Relaxed structures from a DFT study of one W atom on free-standing monolayer h-BN with a divacancy

They can include metastable forms and reference structures, such as a clean host or a free molecule. Learned potentials proposed many of the starting structures, and made any amorphous part.

A slab (B35N35W), relaxed in r2SCAN+rVV10:
71
Lattice="14.9964 0 0 -7.4982 12.9873 0 0 0 14" pbc="T T F"
B 4.394 4.694 6.316
N 4.378 6.129 6.26
N 1.872 6.15 6.291
B 5.629 6.833 6.312
B 3.124 6.853 6.265
N 3.107 8.289 6.286
B 1.859 9.019 6.35
B 5.645 2.525 6.45
N 3.145 3.993 6.36
N 5.642 3.965 6.368
B 1.893 4.718 6.361
B 6.895 4.677 6.393
N 6.885 6.117 6.365
N -0.632 6.15 6.431
B 8.133 6.834 6.445
B 0.616 6.867 6.354
N 0.605 8.308 6.364
N 5.612 8.266 6.351
B -0.646 9.03 6.449
B 4.358 8.987 6.352
N 1.855 10.459 6.424
B 6.869 0.359 6.526
N 4.391 1.817 6.507
N 6.891 1.8 6.495
B 8.15 2.513 6.514
B 3.163 2.563 6.497
N 0.647 4.018 6.477
N 8.145 3.955 6.472
B -0.619 4.71 6.506
B 9.396 4.671 6.513
N -3.124 6.134 6.526
N 9.384 6.117 6.492
B -1.884 6.868 6.483
B 10.621 6.857 6.525
N -1.897 8.314 6.492
N 8.12 8.275 6.499
B 6.859 8.965 6.487
N 4.341 10.417 6.464
N -0.651 10.472 6.491
B 0.607 11.184 6.479
B 3.109 11.167 6.496
N 0.623 12.624 6.524
B 9.385 0.347 6.569
B 4.351 0.377 6.594
N 9.402 1.79 6.586
B 10.664 2.5 6.645
N 10.648 3.949 6.588
N -1.852 3.967 6.614
B 11.89 4.684 6.574
N -4.393 8.307 6.558
B -3.15 9.037 6.559
B 9.347 9.029 6.587
N -3.167 10.486 6.612
B -1.904 11.195 6.56
N -1.894 12.637 6.561
N 3.135 12.607 6.605
N 1.923 1.874 6.668
B 0.674 2.608 6.689
N 6.836 10.384 6.656
N -5.681 10.482 6.714
B 5.577 11.098 6.673
B -4.424 11.212 6.703
N -4.421 12.664 6.721
B 11.903 0.317 6.772
N 11.922 1.774 6.769
B 13.175 2.519 6.781
B 1.85 0.449 6.867
N -0.528 1.888 6.947
B 8.035 11.159 6.858
N 5.598 12.5 6.929
W 14.798 0.107 7.74

A slab (B35N35W), relaxed in r2SCAN+rVV10:
71
Lattice="14.9964 0 0 -7.4982 12.9873 0 0 0 14" pbc="T T F"
N -0.575 1.856 6.442
B 13.142 2.513 6.544
B 0.65 2.59 6.499
N -1.869 3.968 6.478
N 0.641 4.013 6.46
B -0.628 4.706 6.455
B 1.888 4.717 6.529
B 11.877 4.688 6.546
N -3.132 6.137 6.548
N -0.635 6.147 6.482
N 1.872 6.149 6.528
B -1.888 6.865 6.53
B 0.615 6.864 6.52
N 3.135 3.985 6.601
N 5.635 3.966 6.643
N 10.64 3.95 6.618
B 4.387 4.693 6.608
B 6.887 4.681 6.641
B 9.388 4.676 6.629
N 4.373 6.128 6.59
N 6.878 6.121 6.63
N 9.377 6.123 6.617
B 5.623 6.837 6.627
B 8.126 6.842 6.64
B 3.122 6.855 6.575
B 10.614 6.862 6.599
N -4.398 8.312 6.632
N -1.896 8.308 6.573
N 0.608 8.304 6.569
N 3.108 8.288 6.618
B -3.148 9.03 6.622
B -0.644 9.026 6.59
B 1.86 9.017 6.628
N -0.645 10.467 6.635
B -1.895 11.189 6.645
B 4.377 0.369 6.658
B 6.88 0.359 6.683
N 1.89 1.841 6.697
N 4.384 1.813 6.683
N 6.887 1.801 6.684
N 9.395 1.792 6.736
B 5.64 2.526 6.669
B 8.144 2.515 6.691
B 10.655 2.501 6.702
B 3.15 2.553 6.677
N 8.138 3.958 6.657
N 5.608 8.269 6.674
N 8.114 8.284 6.682
B 4.357 8.992 6.691
B 6.856 8.979 6.731
B 9.342 9.04 6.694
N -3.157 10.475 6.654
N 1.857 10.456 6.699
B -4.411 11.196 6.703
B 0.612 11.181 6.682
N -4.377 12.64 6.663
N -1.876 12.632 6.656
N 0.63 12.623 6.711
B 9.39 0.348 6.76
B 1.905 0.386 6.792
N 11.914 1.772 6.754
N 4.342 10.422 6.8
N -5.684 10.499 6.769
B 3.11 11.167 6.791
N 3.137 12.609 6.841
B 11.913 0.32 6.945
N 6.836 10.402 6.864
B 8.03 11.2 6.923
B 5.581 11.12 6.96
N 5.611 12.527 7.201
W -0.075 0.338 7.558
